Relaxed point defects in Pb5Ti3Zr2O15 (Cmm2)

Each is one defect in a periodic cell, named by the atoms that it adds and removes. Nearby atoms may have rearranged, and its site needn't be the most stable one. Unless it was free, the lattice is the bulk crystal's, which may come from another functional.

One O vacancy (O59Pb20Ti12Zr8, charge +2), loosely relaxed in r2SCAN:
99
Lattice="-5.6129 0 -8.6532 5.6129 0 -8.6532 -2.8065 -14.0302 0" pbc="T T T"
O -1.531 -9.437 -15.771
O -1.266 -4.61 -15.758
Zr -2.775 -11.136 -15.473
Zr -0.032 -2.896 -15.473
O -0.041 -8.197 -13.796
O -2.779 -5.82 -13.776
O -2.82 -11.181 -13.489
O 0.017 -2.847 -13.489
Pb -2.813 -8.296 -13.129
Pb 0.016 -5.739 -13.134
Pb 0.001 -11.244 -13.036
Pb -2.807 -2.785 -13.038
Pb 0 -0.002 -13.05
O -4.252 -12.65 -11.495
O -1.356 -12.658 -11.496
O -1.339 -9.735 -11.491
O 1.346 -9.73 -11.489
O -4.233 -7.017 -11.454
O -1.401 -7.016 -11.526
O 1.428 -7.015 -11.458
O -4.152 -4.302 -11.484
O -1.467 -4.293 -11.49
O -1.448 -1.372 -11.493
O 1.449 -1.38 -11.496
O -4.307 -9.74 -11.378
O 1.503 -4.29 -11.38
Zr -0.002 -2.858 -11.15
Ti -5.605 -14.023 -11.134
Zr -2.803 -11.173 -11.148
Ti -0.011 -8.379 -11.122
Ti -2.789 -5.651 -11.124
Ti 2.801 -0.007 -11.137
Ti -5.626 -8.371 -10.974
Ti 2.822 -5.659 -10.977
O -5.603 -13.945 -9.343
O -0.054 -8.341 -9.342
O -2.743 -5.691 -9.344
O 2.799 -0.084 -9.345
O 2.806 -11.19 -9.151
O -5.72 -8.255 -9.189
O 2.914 -5.774 -9.193
O 0.03 -2.782 -9.152
O -2.827 -11.256 -9.15
O -5.61 -2.849 -9.149
Pb 2.659 -8.473 -8.895
Pb -5.463 -5.557 -8.894
Pb -5.531 -11.477 -8.84
Pb -2.678 -8.365 -8.792
Pb -0.119 -5.659 -8.791
Pb 2.717 -2.549 -8.845
Pb -2.807 -14.028 -8.737
Pb 0.014 -11.284 -8.722
Pb -2.819 -2.747 -8.72
O -4.219 -12.711 -7.157
O 1.275 -9.801 -7.22
O -1.393 -9.724 -7.181
O 1.479 -7.064 -7.236
O -4.269 -6.97 -7.244
O -1.398 -7.015 -7.228
O -1.408 -4.307 -7.182
O -4.077 -4.23 -7.221
O -1.509 -1.376 -7.151
O 1.415 -1.319 -7.159
O -1.294 -12.655 -7.15
O 1.419 -12.71 -7.141
O -6.912 -12.581 -7.144
O -4.302 -9.849 -7.087
O 1.501 -4.181 -7.087
O 4.106 -1.455 -7.143
O -4.223 -1.324 -7.142
Ti -5.478 -8.502 -6.907
Ti 2.674 -5.528 -6.889
Zr -2.756 -11.241 -6.783
Ti 0.009 -8.384 -6.807
Ti -2.811 -5.647 -6.809
Zr -0.046 -2.789 -6.784
Ti -2.829 -0.002 -6.711
Ti 2.832 -0.001 -6.711
O 0.019 -8.342 -5.047
O -2.826 -5.692 -5.048
O -5.62 -14.005 -4.949
O 2.813 -0.028 -4.949
O -2.781 -11.234 -4.807
O -0.018 -2.796 -4.807
Pb 0.023 -11.138 -4.374
Pb -2.782 -8.306 -4.385
Pb -0.014 -5.723 -4.384
Pb -2.827 -2.893 -4.374
Pb 0.002 -0.001 -4.38
O -4.258 -12.665 -2.825
O -1.343 -12.648 -2.83
O -1.355 -9.712 -2.79
O -1.402 -7.016 -2.829
O -1.448 -4.319 -2.791
O -1.461 -1.383 -2.83
O 1.453 -1.366 -2.822
Zr -2.802 -11.198 -2.499
Zr -0.006 -2.832 -2.498
Pb 0 0 -0.04

One O vacancy (O59Pb20Ti12Zr8, charge +3, atomic moments summing to 0.9 μB), loosely relaxed in r2SCAN:
99
Lattice="-5.6129 0 -8.6532 5.6129 0 -8.6532 -2.8065 -14.0302 0" pbc="T T T"
O -1.519 -9.481 -15.787
O -1.276 -4.545 -15.841
Zr -2.784 -11.161 -15.468
Zr -0.018 -2.889 -15.495
O -0.283 -7.939 -13.986
O -2.538 -5.883 -13.865
O -2.839 -11.198 -13.481
O 0.062 -2.997 -13.492
Pb -2.707 -8.266 -13.218
Pb -0.105 -5.725 -13.108
Pb -2.808 -13.997 -13.028
Pb 0.02 -11.301 -13.044
Pb -2.829 -2.781 -13.043
O -4.235 -12.659 -11.493
O -1.366 -12.657 -11.494
O -1.341 -9.714 -11.503
O 1.339 -9.709 -11.502
O -1.402 -7.023 -11.535
O 1.391 -6.994 -11.474
O -4.121 -4.299 -11.485
O -1.43 -4.338 -11.497
O -1.442 -1.396 -11.512
O 1.439 -1.387 -11.512
O -4.242 -7.009 -11.43
O -4.352 -9.769 -11.323
O 1.537 -4.274 -11.332
Ti -5.598 -14.025 -11.146
Zr -2.795 -11.15 -11.141
Ti -0.005 -8.387 -11.082
Ti -2.804 -5.664 -11.09
Zr 0.003 -2.861 -11.126
Ti 2.795 -0.021 -11.139
Ti -5.611 -8.378 -10.974
Ti 2.807 -5.67 -10.955
O -5.587 -13.962 -9.353
O -0.038 -8.354 -9.308
O -2.726 -5.686 -9.321
O 2.786 -0.091 -9.348
O 2.762 -11.174 -9.152
O -5.738 -8.249 -9.163
O 2.903 -5.803 -9.159
O -5.575 -2.838 -9.161
O -2.836 -11.248 -9.143
O 0.035 -2.789 -9.136
Pb -5.525 -11.509 -8.854
Pb 2.629 -8.521 -8.873
Pb -5.449 -5.497 -8.924
Pb -2.639 -8.375 -8.781
Pb -0.134 -5.637 -8.762
Pb 2.732 -2.548 -8.832
Pb -2.796 -14.021 -8.722
Pb 0.025 -11.311 -8.71
Pb -2.819 -2.715 -8.723
O -4.24 -6.97 -7.278
O -4.239 -12.692 -7.156
O -6.933 -12.604 -7.158
O 1.269 -9.807 -7.189
O -1.399 -9.722 -7.157
O 1.498 -7.078 -7.183
O -1.388 -7.01 -7.206
O -1.408 -4.3 -7.164
O -4.078 -4.235 -7.249
O -1.313 -12.667 -7.13
O 1.4 -12.708 -7.146
O -4.306 -9.81 -7.059
Ti -5.489 -8.475 -7.084
O 1.499 -4.213 -7.062
O -1.489 -1.361 -7.125
O 4.129 -1.44 -7.131
O -4.201 -1.338 -7.132
O 1.435 -1.338 -7.145
Ti 2.703 -5.534 -6.986
Zr -2.763 -11.234 -6.78
Ti 0.005 -8.388 -6.773
Ti -2.818 -5.643 -6.814
Zr -0.043 -2.792 -6.77
Ti -5.631 -14.027 -6.703
Ti 2.826 -0.006 -6.694
O -0.028 -8.355 -5.011
O -2.861 -5.657 -5.047
O -5.619 -13.962 -4.939
O 2.814 -0.03 -4.932
O -2.812 -11.241 -4.8
O 0.009 -2.811 -4.793
Pb -2.803 -14.021 -4.38
Pb 0.044 -11.121 -4.369
Pb -2.751 -8.308 -4.387
Pb -0.049 -5.727 -4.363
Pb -2.858 -2.944 -4.378
O -4.273 -12.655 -2.821
O -1.342 -12.645 -2.811
O -1.381 -9.688 -2.789
O -1.422 -7.021 -2.834
O -1.427 -4.349 -2.775
O -1.457 -1.379 -2.821
O 1.464 -1.37 -2.831
Zr -2.801 -11.197 -2.503
Zr -0.006 -2.822 -2.513
Pb 0.002 -0.004 -0.036

One O vacancy (O59Pb20Ti12Zr8, charge +1, atomic moments summing to 0.6 μB), loosely relaxed in r2SCAN:
99
Lattice="-5.6129 0 -8.6532 5.6129 0 -8.6532 -2.8065 -14.0302 0" pbc="T T T"
O -1.448 -9.586 -15.772
O -1.353 -4.449 -15.77
Zr -2.786 -11.168 -15.468
Zr -0.019 -2.863 -15.469
O -0.06 -8.231 -13.748
O -2.749 -5.798 -13.745
O -2.818 -11.214 -13.485
O 0.017 -2.816 -13.485
Pb -2.78 -8.303 -13.119
Pb -0.018 -5.73 -13.12
Pb 0.015 -11.243 -13.035
Pb -2.819 -2.789 -13.035
Pb 0.001 -0.001 -13.048
O -4.253 -12.659 -11.501
O -1.35 -12.662 -11.494
O -1.343 -9.737 -11.489
O 1.34 -9.74 -11.496
O -4.217 -7.019 -11.483
O -1.402 -7.015 -11.522
O 1.412 -7.012 -11.483
O -4.144 -4.291 -11.496
O -1.461 -4.294 -11.489
O -1.453 -1.369 -11.494
O 1.45 -1.373 -11.501
O -4.294 -9.758 -11.431
O 1.49 -4.274 -11.432
Zr -2.797 -11.183 -11.151
Zr -0.007 -2.848 -11.152
Ti -5.608 -14.021 -11.117
Ti -0.001 -8.381 -11.106
Ti -2.802 -5.65 -11.108
Ti 2.805 -0.01 -11.117
Ti -5.601 -8.382 -11.034
Ti 2.798 -5.649 -11.037
O -5.602 -13.953 -9.337
O -5.635 -8.325 -9.256
O -0.029 -8.338 -9.336
O -2.774 -5.694 -9.337
O 2.832 -5.706 -9.259
O 2.799 -0.078 -9.337
O -2.836 -11.256 -9.16
O 0.035 -2.775 -9.16
O 2.804 -11.205 -9.149
O -5.607 -2.831 -9.15
Pb -5.542 -11.404 -8.8
Pb -2.731 -8.352 -8.771
Pb 2.794 -8.365 -8.77
Pb -5.597 -5.661 -8.771
Pb -0.073 -5.677 -8.77
Pb 2.737 -2.627 -8.801
Pb 0.026 -11.235 -8.716
Pb -2.831 -2.796 -8.717
Pb 0.001 0.001 -8.743
O -4.233 -12.691 -7.159
O -1.32 -12.658 -7.165
O 1.39 -12.691 -7.159
O -6.933 -12.62 -7.153
O 1.308 -9.776 -7.189
O -1.369 -9.738 -7.184
O -4.231 -6.993 -7.209
O -1.403 -7.016 -7.221
O 1.426 -7.037 -7.208
O -4.11 -4.255 -7.189
O -1.433 -4.294 -7.183
O -1.484 -1.373 -7.165
O 4.129 -1.412 -7.152
O -4.193 -1.341 -7.16
O 1.429 -1.34 -7.16
O -4.272 -9.804 -7.136
O 1.47 -4.226 -7.137
Ti -5.518 -8.469 -6.86
Ti 2.715 -5.562 -6.857
Zr -2.772 -11.223 -6.795
Ti 0.005 -8.383 -6.797
Ti -2.809 -5.648 -6.796
Zr -0.032 -2.808 -6.794
Ti 0.011 -14.027 -6.735
Ti -2.815 -0.004 -6.735
O -5.612 -14.018 -4.971
O -0.014 -8.339 -5.033
O -2.793 -5.694 -5.032
O 2.807 -0.014 -4.97
O -2.798 -11.231 -4.817
O -0.003 -2.799 -4.817
Pb 0.025 -11.17 -4.38
Pb -2.775 -8.319 -4.39
Pb -0.025 -5.712 -4.389
Pb -2.829 -2.859 -4.38
Pb 0.002 0 -4.38
O -4.253 -12.665 -2.826
O -1.349 -12.65 -2.835
O -1.355 -9.719 -2.812
O -1.402 -7.016 -2.833
O -1.448 -4.312 -2.812
O -1.454 -1.381 -2.835
O 1.45 -1.366 -2.825
Zr -2.8 -11.188 -2.485
Zr -0.004 -2.843 -2.486
Pb 0.001 0 -0.054

One Zr vacancy (O60Pb20Ti12Zr7, charge -4), loosely relaxed in r2SCAN:
99
Lattice="-5.6129 0 -8.6532 5.6129 0 -8.6532 -2.8065 -14.0302 0" pbc="T T T"
O -1.368 -6.982 -15.804
O -1.475 -4.273 -15.837
O -1.266 -9.691 -15.742
Zr 0.004 -2.812 -15.488
O -2.809 -5.699 -13.7
O 0.011 -8.315 -13.602
O 0.004 -2.864 -13.498
Pb -0.47 -11.209 -13.359
O -2.773 -11.339 -13.288
Pb 0.004 -5.663 -13.056
Pb -2.759 -13.928 -13.04
Pb -2.791 -8.329 -13.041
Pb -2.797 -2.771 -13.049
O -4.209 -6.986 -11.557
O -1.358 -9.751 -11.507
O 1.368 -9.711 -11.481
O -1.42 -7.018 -11.539
O 1.402 -6.982 -11.515
O -4.155 -4.284 -11.497
O -1.449 -4.308 -11.502
O 1.468 -4.282 -11.493
O -1.483 -1.43 -11.52
O 1.447 -1.37 -11.494
O -4.187 -12.766 -11.366
O -1.349 -12.665 -11.449
O -4.219 -9.686 -11.442
Zr 0.001 -2.821 -11.158
Ti -5.618 -14.005 -11.092
Ti 0.03 -13.983 -11.089
Zr -2.866 -11.195 -11.076
Ti -5.619 -8.423 -11.116
Ti 0.027 -8.432 -11.141
Ti -2.811 -5.65 -11.11
Ti 2.815 -5.654 -11.078
O -0.007 -8.36 -9.366
O 2.717 -11.228 -9.301
O -5.576 -8.311 -9.347
O -2.823 -5.707 -9.349
O 2.812 -5.647 -9.318
O -2.788 -0.118 -9.318
O 2.822 -0.001 -9.315
O -0.022 -2.832 -9.18
O -2.809 -11.229 -9.09
O -5.613 -2.844 -9.149
Pb 0.036 -5.72 -8.773
Pb -2.815 -2.671 -8.755
Pb -2.831 -13.962 -8.719
Pb 0.256 -11.199 -8.724
Pb -2.836 -8.378 -8.732
Pb -5.636 -5.717 -8.747
Pb 2.832 -2.781 -8.732
Pb 2.8 -13.616 -8.575
Pb -5.852 -11.203 -8.523
Pb 2.812 -8.727 -8.542
O -4.189 -7.017 -7.212
O -1.414 -6.984 -7.241
O 1.38 -7.004 -7.179
O -4.188 -4.314 -7.176
O -1.472 -4.283 -7.191
O 1.451 -4.298 -7.201
O -1.422 -1.376 -7.176
O 1.443 -1.414 -7.201
O -6.891 -12.727 -7.111
O -4.239 -12.691 -7.145
O -1.421 -12.733 -7.126
O 1.228 -12.662 -7.096
O -4.246 -9.722 -7.122
O -1.4 -9.689 -7.113
O 1.227 -9.731 -7.088
O -4.097 -1.437 -7.095
O 4.132 -1.399 -7.122
Zr -2.79 -11.197 -6.827
Ti -0.041 -8.332 -6.766
Ti 2.813 -5.67 -6.82
Ti -2.823 -5.624 -6.822
Zr -0.008 -2.859 -6.833
Ti 2.775 -0.041 -6.754
Ti -5.604 -8.368 -6.735
Ti -2.802 -0.005 -6.724
Pb 0.705 -11.209 -5.213
O -0.043 -8.281 -4.987
O -2.806 -5.696 -5.049
O 2.773 -0.036 -4.974
O -2.819 -0.004 -4.938
O -2.802 -11.263 -4.843
O -0.007 -2.825 -4.849
Pb -2.774 -14.005 -4.379
Pb -2.786 -8.314 -4.391
Pb 0.004 -5.681 -4.402
Pb -2.809 -2.774 -4.376
O -1.39 -6.96 -2.874
O 1.462 -1.418 -2.869
O -4.217 -12.72 -2.809
O -1.397 -9.655 -2.76
O -1.465 -4.272 -2.836
O -1.465 -1.401 -2.849
O -1.401 -12.756 -2.741
Zr -2.767 -11.196 -2.704
Zr 0 -2.821 -2.468

One Zr vacancy (O60Pb20Ti12Zr7, charge -3, atomic moments summing to 0.9 μB), loosely relaxed in r2SCAN:
99
Lattice="-5.6129 0 -8.6532 5.6129 0 -8.6532 -2.8065 -14.0302 0" pbc="T T T"
O -1.276 -9.702 -15.754
O -1.382 -7.006 -15.848
O -1.482 -4.265 -15.837
Zr 0.008 -2.812 -15.49
O -2.803 -5.716 -13.719
O 0.005 -8.303 -13.62
O 0.005 -2.853 -13.499
O -2.773 -11.344 -13.277
Pb -0.452 -11.232 -13.323
Pb 0.008 -5.665 -13.053
Pb -2.769 -13.94 -13.024
Pb -2.783 -8.327 -13.034
Pb -2.788 -2.78 -13.041
O -4.204 -6.986 -11.554
O -1.355 -9.75 -11.492
O 1.368 -9.712 -11.498
O -1.412 -7.019 -11.529
O 1.406 -6.982 -11.517
O -4.15 -4.285 -11.496
O -1.445 -4.308 -11.5
O 1.471 -4.282 -11.492
O -1.482 -1.431 -11.509
O 1.458 -1.368 -11.483
O -4.188 -12.766 -11.351
O -1.343 -12.664 -11.436
O -4.222 -9.688 -11.437
Zr 0.005 -2.819 -11.152
Ti -5.621 -14.003 -11.088
Ti 0.042 -13.981 -11.093
Zr -2.868 -11.192 -11.076
Ti -5.622 -8.42 -11.118
Ti 0.033 -8.438 -11.14
Ti -2.806 -5.652 -11.106
Ti 2.817 -5.652 -11.079
O 0.021 -8.381 -9.36
O 0.06 -14.02 -9.315
O 2.702 -11.189 -9.285
O -5.584 -8.308 -9.347
O -2.822 -5.715 -9.344
O 2.818 -5.655 -9.318
O -2.798 -0.117 -9.313
O -5.615 -2.824 -9.153
O -0.013 -2.828 -9.175
O -2.803 -11.227 -9.084
Pb -5.638 -5.721 -8.768
Pb 0.044 -5.72 -8.791
Pb -2.819 -2.67 -8.764
Pb -2.838 -13.979 -8.724
Pb 0.176 -11.21 -8.722
Pb -2.842 -8.364 -8.747
Pb 2.84 -2.772 -8.744
Pb 2.765 -13.573 -8.496
Pb -5.815 -11.208 -8.545
Pb 2.774 -8.793 -8.415
O -4.252 -12.684 -7.156
O 1.418 -7.061 -7.223
O -4.189 -7.019 -7.217
O -1.401 -6.974 -7.247
O -4.192 -4.308 -7.18
O -1.48 -4.273 -7.195
O 1.431 -4.335 -7.203
O -1.412 -1.368 -7.176
O 1.467 -1.433 -7.199
O -6.895 -12.717 -7.121
O -1.431 -12.741 -7.129
O 1.212 -12.645 -7.089
O 1.203 -9.754 -7.081
O -4.265 -9.733 -7.129
O -1.415 -9.686 -7.115
O -4.1 -1.427 -7.105
O 4.168 -1.357 -7.146
Zr -2.8 -11.202 -6.831
Ti -0.071 -8.334 -6.764
Ti 2.821 -5.666 -6.838
Ti -2.824 -5.608 -6.827
Zr -0.004 -2.868 -6.836
Ti -5.59 -8.362 -6.747
Ti -2.798 -0.01 -6.729
Ti 2.767 -0.04 -6.747
Pb 0.695 -11.208 -5.185
O -2.808 -5.688 -5.055
O -0.043 -8.278 -4.991
O 2.779 -0.036 -4.97
O -5.627 -14.02 -4.944
O -0.004 -2.826 -4.852
O -2.802 -11.259 -4.846
Pb -2.77 -14.027 -4.376
Pb -2.788 -8.293 -4.4
Pb 0.012 -5.67 -4.4
Pb -2.806 -2.782 -4.375
O -1.387 -6.956 -2.879
O -1.453 -1.391 -2.859
O 1.465 -1.416 -2.874
O -4.221 -12.701 -2.814
O -1.399 -9.653 -2.761
O -1.463 -4.269 -2.835
O -1.405 -12.75 -2.73
Zr -2.761 -11.188 -2.746
Zr 0.004 -2.821 -2.472

One Ti vacancy (O60Pb20Ti11Zr8, charge -4), loosely relaxed in r2SCAN:
99
Lattice="-5.6129 0 -8.6532 5.6129 0 -8.6532 -2.8065 -14.0302 0" pbc="T T T"
O -1.276 -7.137 -15.794
O -1.409 -4.145 -15.778
O -1.293 -9.817 -15.747
Zr -2.811 -11.185 -15.481
Zr 0.049 -2.767 -15.461
Pb -2.794 -3.608 -13.85
O 0.031 -8.357 -13.6
O -2.806 -11.308 -13.497
O 0.006 -2.815 -13.477
Pb -2.773 -8.023 -13.27
O -2.879 -5.729 -13.247
Pb -2.869 -14.012 -13.043
Pb -0.004 -11.251 -13.045
Pb -0.009 -5.727 -13.033
O -1.376 -12.698 -11.511
O -4.262 -12.645 -11.529
O -4.318 -9.802 -11.462
O -1.292 -9.813 -11.477
O 1.368 -9.747 -11.513
O -4.224 -7.084 -11.458
O -1.393 -7.085 -11.495
O 1.407 -7.008 -11.533
O 1.453 -4.266 -11.53
O 1.469 -1.385 -11.504
O -1.406 -4.352 -11.367
O -1.393 -1.281 -11.409
O -4.209 -4.339 -11.321
Zr -2.81 -11.16 -11.178
Zr -0.064 -2.822 -11.176
Ti -5.6 -8.409 -11.108
Ti -0.01 -8.404 -11.118
Ti -2.805 -5.62 -11.098
Ti -2.801 -0.024 -11.09
Ti 2.801 -0.015 -11.089
O -0.023 -8.374 -9.354
O 2.807 -5.624 -9.433
O -5.606 -13.983 -9.328
O -0.009 -14.003 -9.329
O -5.605 -8.413 -9.341
O -2.788 -5.755 -9.288
O -2.811 -11.248 -9.195
O 2.813 -11.213 -9.153
O -5.615 -2.764 -9.17
O -0.018 -2.772 -9.176
Pb -5.607 -11.144 -8.75
Pb -2.799 -8.241 -8.778
Pb -2.801 -2.845 -8.755
Pb 0.035 -0.004 -8.774
Pb -0.002 -11.189 -8.727
Pb 2.808 -3.157 -8.728
Pb 2.798 -8.079 -8.569
Pb -5.761 -5.676 -8.555
Pb 0.139 -5.665 -8.566
O -6.998 -12.678 -7.2
O -4.261 -12.641 -7.194
O -1.338 -12.619 -7.212
O 1.346 -12.641 -7.216
O -4.242 -9.76 -7.2
O -1.368 -9.746 -7.191
O 1.263 -7.113 -7.151
O -4.146 -4.27 -7.16
O -4.125 -1.346 -7.243
O -1.48 -1.325 -7.244
O 1.312 -9.785 -7.1
O -4.178 -7.026 -7.146
O -1.437 -7.018 -7.141
O -1.476 -4.253 -7.142
O 1.407 -4.128 -7.121
O 1.392 -1.271 -7.12
O 4.209 -1.29 -7.116
Ti -5.619 -13.987 -6.813
Zr -2.801 -11.191 -6.841
Ti -2.806 -5.646 -6.771
Zr -0.046 -2.757 -6.802
Ti 2.807 -0.003 -6.776
Ti -5.585 -8.405 -6.738
Ti -0.021 -8.396 -6.737
O -5.613 -14.004 -5.042
O -0.007 -13.902 -5.009
O -2.83 -5.673 -4.993
O -2.815 -11.223 -4.853
O -0.024 -8.315 -4.945
O -0.002 -2.769 -4.815
Pb 0.012 -11.281 -4.408
Pb -2.793 -8.366 -4.393
Pb 0.132 -5.763 -4.417
Pb -2.806 -2.782 -4.358
Pb 0.065 -0.019 -4.376
O -1.337 -12.606 -2.858
O -1.388 -9.723 -2.855
O -1.403 -6.994 -2.869
O -1.488 -4.222 -2.853
O -1.452 -1.35 -2.863
O -4.259 -12.654 -2.841
O 1.377 -1.256 -2.756
Ti -2.787 -5.627 -2.57
Zr -2.805 -11.179 -2.471
Zr 0.062 -2.823 -2.514
Pb -0.038 -0.006 -0.101

One Ti vacancy (O60Pb20Ti11Zr8, charge -3, atomic moments summing to 0.8 μB), loosely relaxed in r2SCAN:
99
Lattice="-5.6129 0 -8.6532 5.6129 0 -8.6532 -2.8065 -14.0302 0" pbc="T T T"
O -1.259 -7.112 -15.798
O -1.419 -4.153 -15.808
O -1.3 -9.803 -15.744
Zr -2.813 -11.179 -15.483
Zr 0.059 -2.746 -15.477
Pb -2.773 -3.816 -14.033
O 0.03 -8.361 -13.598
O -2.813 -11.271 -13.493
O -0.077 -2.818 -13.493
O -2.88 -5.767 -13.269
Pb -2.775 -8.165 -13.145
Pb -2.884 -14.006 -13.039
Pb 0.006 -11.241 -13.049
Pb 0.021 -5.755 -13.029
O -1.377 -12.692 -11.514
O -4.269 -12.632 -11.531
O -4.299 -9.778 -11.471
O -1.319 -9.787 -11.489
O 1.355 -9.749 -11.493
O -4.209 -7.079 -11.46
O -1.397 -7.079 -11.49
O 1.407 -7.01 -11.526
O 1.445 -4.261 -11.546
O 1.462 -1.395 -11.527
O -1.422 -4.35 -11.389
O -1.391 -1.265 -11.387
O -4.206 -4.35 -11.329
Zr -2.811 -11.172 -11.166
Ti 2.825 -5.613 -11.217
Zr -0.082 -2.827 -11.179
Ti -5.608 -8.401 -11.095
Ti -0.006 -8.396 -11.102
Ti -2.805 -5.616 -11.079
Ti -2.803 -0.014 -11.078
Ti 2.802 -0.016 -11.114
O -0.01 -14.013 -9.352
O 2.811 -5.604 -9.437
O -5.603 -13.953 -9.314
O -5.597 -8.385 -9.331
O -0.034 -8.359 -9.341
O -2.779 -5.739 -9.278
O -2.809 -11.264 -9.186
O -5.633 -2.771 -9.172
O -0.009 -2.787 -9.177
O 2.812 -11.231 -9.143
Pb -2.774 -14.008 -8.781
Pb -2.801 -8.25 -8.762
Pb 2.811 -3.069 -8.812
Pb -5.605 -11.168 -8.739
Pb -0.003 -11.197 -8.718
Pb -2.791 -2.849 -8.749
Pb -5.734 -5.693 -8.575
Pb 0.114 -5.675 -8.577
Pb 2.801 -8.054 -8.549
O -6.993 -12.67 -7.184
O -4.259 -12.637 -7.18
O -1.341 -12.627 -7.207
O 1.347 -12.649 -7.208
O -4.241 -9.755 -7.197
O -1.364 -9.746 -7.191
O 1.25 -7.09 -7.151
O -4.128 -1.337 -7.231
O -1.481 -1.326 -7.229
O 1.314 -9.776 -7.1
O -4.175 -7.016 -7.149
O -1.439 -7.014 -7.141
O -4.147 -4.263 -7.149
O -1.46 -4.254 -7.129
O 1.435 -4.124 -7.136
O 1.408 -1.286 -7.142
O 4.188 -1.311 -7.139
Ti -5.616 -13.976 -6.798
Zr -2.8 -11.182 -6.827
Ti -2.804 -5.646 -6.766
Zr -0.048 -2.735 -6.802
Ti 2.806 -0.002 -6.771
Ti -5.592 -8.404 -6.738
Ti -0.014 -8.393 -6.736
O -5.614 -13.998 -5.029
O -0.006 -13.922 -5.005
O -2.831 -5.68 -4.988
O -0.021 -8.319 -4.942
O -2.815 -11.21 -4.842
O 0.066 -2.779 -4.821
Pb 0.007 -11.269 -4.404
Pb -2.796 -8.373 -4.386
Pb 0.082 -5.785 -4.406
Pb -2.806 -2.778 -4.356
Pb 0.075 0 -4.368
O -1.338 -12.6 -2.856
O -1.395 -6.986 -2.867
O -1.489 -4.212 -2.868
O -1.451 -1.363 -2.882
O -4.253 -12.659 -2.842
O -1.383 -9.718 -2.833
O 1.375 -1.245 -2.729
Zr -2.806 -11.176 -2.463
Zr 0.079 -2.828 -2.52
Pb -2.843 -14.018 -0.111

One Pb vacancy (O60Pb19Ti12Zr8, charge -2), loosely relaxed in r2SCAN:
99
Lattice="-5.6129 0 -8.6532 5.6129 0 -8.6532 -2.8065 -14.0302 0" pbc="T T T"
O -1.418 -7.079 -15.866
O -1.323 -9.781 -15.824
O -1.385 -4.403 -15.695
Zr -2.809 -11.195 -15.477
Zr -0.086 -2.838 -15.517
O -0.001 -8.337 -13.674
O -2.807 -5.738 -13.647
O -2.81 -11.232 -13.494
O 0.029 -2.801 -13.505
Pb 0.001 -11.252 -13.054
Pb -2.807 -8.318 -13.087
Pb 0.003 -5.638 -13.09
Pb -0.001 -0.058 -13.078
Pb -2.806 -2.808 -13.018
O -4.258 -12.666 -11.496
O -1.347 -12.658 -11.513
O -4.265 -9.747 -11.508
O -1.344 -9.743 -11.51
O 1.351 -9.744 -11.512
O -4.207 -7.012 -11.528
O -1.404 -7.011 -11.532
O 1.412 -7.015 -11.539
O -4.158 -4.274 -11.503
O -1.452 -4.274 -11.503
O 1.453 -4.3 -11.492
O -1.443 -1.379 -11.509
O 1.442 -1.351 -11.491
Zr -2.805 -11.197 -11.159
Ti -5.613 -8.382 -11.131
Ti 0.004 -8.375 -11.133
Ti -2.805 -5.643 -11.12
Ti 2.81 -5.643 -11.088
Zr 0.038 -2.836 -11.092
Ti -2.804 -0.006 -11.099
Ti 2.808 -0.002 -11.072
O -5.614 -8.341 -9.367
O -0.001 -8.316 -9.37
O -2.804 -5.69 -9.356
O 0.005 -13.916 -9.317
O 2.807 -5.777 -9.332
O -2.801 -0.004 -9.337
O -2.81 -11.219 -9.178
O 2.81 -11.241 -9.177
O -5.551 -2.806 -9.134
O -0.062 -2.795 -9.133
Pb 2.801 -8.325 -8.754
Pb -5.614 -11.254 -8.722
Pb 0.003 -11.278 -8.737
Pb -2.799 -8.327 -8.741
Pb -5.654 -5.677 -8.712
Pb 0.046 -5.677 -8.715
Pb -2.804 -2.802 -8.692
Pb 0.046 -0.022 -8.698
Pb 5.553 -0.023 -8.703
O -6.978 -12.682 -7.178
O -4.255 -12.663 -7.174
O -1.332 -12.603 -7.179
O 1.338 -12.622 -7.184
O 1.34 -9.754 -7.156
O -4.265 -9.742 -7.188
O -1.366 -9.715 -7.172
O 1.413 -7.062 -7.216
O -4.215 -7.014 -7.207
O -1.392 -6.998 -7.21
O -4.15 -4.28 -7.162
O -1.467 -4.268 -7.156
O -4.152 -1.384 -7.159
O -1.453 -1.371 -7.164
O 1.371 -1.246 -7.05
O 1.396 -4.391 -7.041
O 4.237 -1.257 -7.046
Zr 0.089 -2.835 -6.863
Zr -2.804 -11.187 -6.827
Ti -5.617 -8.385 -6.789
Ti 0.005 -8.384 -6.785
Ti -2.804 -5.618 -6.793
Ti 2.807 -5.623 -6.774
Ti -2.808 -0.03 -6.774
Ti 2.807 -0.027 -6.759
O -0.002 -13.985 -4.978
O 0.001 -8.326 -5.017
O -2.805 -5.682 -5.023
O -2.81 -0.019 -5.003
O -0.023 -2.79 -4.853
O -2.803 -11.215 -4.844
Pb 0.003 -11.269 -4.414
Pb -2.802 -8.324 -4.424
Pb 0.003 -5.645 -4.433
Pb -2.806 -2.802 -4.418
Pb 0.007 -0.068 -4.428
O -4.265 -12.657 -2.864
O -1.348 -9.747 -2.856
O -1.408 -7.018 -2.883
O 1.445 -1.379 -2.853
O -1.352 -12.667 -2.846
O -1.449 -4.299 -2.84
O -1.439 -1.35 -2.839
Zr -2.806 -11.203 -2.507
Zr -0.037 -2.837 -2.439
